Relaxed surfaces of ScAg5 (P-62m)

Miller indices refer to the conventional cell with roughly a = 5.1 Å, c = 4.9 Å. A slab's termination, or an adsorbate's site, needn't be the most stable one. Unless it was free, the lattice is the bulk crystal's, which may come from another functional.

A (0001) slab (10 Ag and 2 Sc atoms), relaxed in r2SCAN with the first 6 atoms held:
12
Lattice="5.0532 0 0 -2.5266 4.3762 0 0 0 22.1659" pbc="T T F"
Sc 0 0 6.164
Ag 2.527 1.459 6.232
Ag 0 2.917 6.232
Ag 3.354 0 8.622
Ag 0.85 1.472 8.622
Ag -1.677 2.904 8.622
Sc 0 0 11.018
Ag 2.527 1.459 11.023
Ag 0 2.917 11.023
Ag 3.386 0 13.399
Ag 0.833 1.444 13.399
Ag -1.693 2.933 13.399

A (0001) slab with H added as an adsorbate (10 Ag, 1 H and 2 Sc atoms), relaxed in r2SCAN with the first 6 atoms held:
13
Lattice="5.0532 0 0 -2.5266 4.3762 0 0 0 22.1659" pbc="T T F"
Ag 3.386 0 6.246
Ag 0.834 1.444 6.246
Ag -1.693 2.932 6.246
Sc 0 0 8.622
Ag 2.527 1.459 8.622
Ag 0 2.917 8.622
Ag 0.897 1.553 11.018
Ag 3.421 0.09 11.054
Ag -1.632 3.008 11.054
Sc 0.079 0.137 13.473
Ag 2.655 1.592 13.462
Ag 0.052 3.095 13.462
H 1.691 2.928 14.439

A (0001) slab with H added as an adsorbate (10 Ag, 1 H and 2 Sc atoms), relaxed in r2SCAN with the first 6 atoms held:
13
Lattice="5.0532 0 0 -2.5266 4.3762 0 0 0 22.1659" pbc="T T F"
Ag 3.386 0 6.246
Ag 0.834 1.444 6.246
Ag -1.693 2.932 6.246
Sc 0 0 8.622
Ag 2.527 1.459 8.622
Ag 0 2.917 8.622
Ag -1.655 2.866 10.983
Ag 0.864 1.415 11.075
Ag 0.87 4.335 11.075
Ag 2.542 1.357 13.47
Ag 0.081 2.853 13.47
Sc -2.454 4.251 13.48
H -1.546 2.678 14.473

A (0001) slab with H added as an adsorbate (10 Ag, 1 H and 2 Sc atoms), relaxed in r2SCAN with the first 6 atoms held:
13
Lattice="5.0532 0 0 -2.5266 4.3762 0 0 0 22.1659" pbc="T T F"
Ag 3.386 0 6.246
Ag 0.834 1.444 6.246
Ag -1.693 2.932 6.246
Sc 0 0 8.622
Ag 2.527 1.459 8.622
Ag 0 2.917 8.622
Ag 3.395 0 11.032
Ag 0.829 1.436 11.032
Ag -1.698 2.94 11.032
Ag 2.527 1.459 13.34
Ag 0 2.917 13.34
Sc 0 0 13.88
H 0 0 15.668

A (0001) slab with CO added as an adsorbate (10 Ag, 1 C, 1 O and 2 Sc atoms), relaxed in r2SCAN with the first 6 atoms held:
14
Lattice="5.0532 0 0 -2.5266 4.3762 0 0 0 22.1659" pbc="T T F"
Ag 3.386 0 6.246
Ag 0.834 1.444 6.246
Ag -1.693 2.932 6.246
Sc 0 0 8.622
Ag 2.527 1.459 8.622
Ag 0 2.917 8.622
Ag 3.385 0.032 11.01
Ag 0.805 1.459 11.01
Ag 3.337 2.97 11.061
Ag 2.428 1.391 13.287
Ag 0.106 2.967 13.287
Sc 4.959 0.16 14.267
C 3.876 2.036 14.886
O 3.325 2.991 15.487

A (0001) slab with CO added as an adsorbate (10 Ag, 1 C, 1 O and 2 Sc atoms), relaxed in r2SCAN with the first 6 atoms held:
14
Lattice="5.0532 0 0 -2.5266 4.3762 0 0 0 22.1659" pbc="T T F"
Ag 3.386 0 6.246
Ag 0.834 1.444 6.246
Ag -1.693 2.932 6.246
Sc 0 0 8.622
Ag 2.527 1.459 8.622
Ag 0 2.917 8.622
Ag 0.842 1.459 11.04
Ag 3.369 2.909 11.04
Ag 0.835 4.372 11.04
Ag 2.527 1.457 13.445
Ag -0.001 2.917 13.445
Sc 0.001 0.002 13.513
C 0.115 0.2 15.784
O 0.167 0.29 16.915
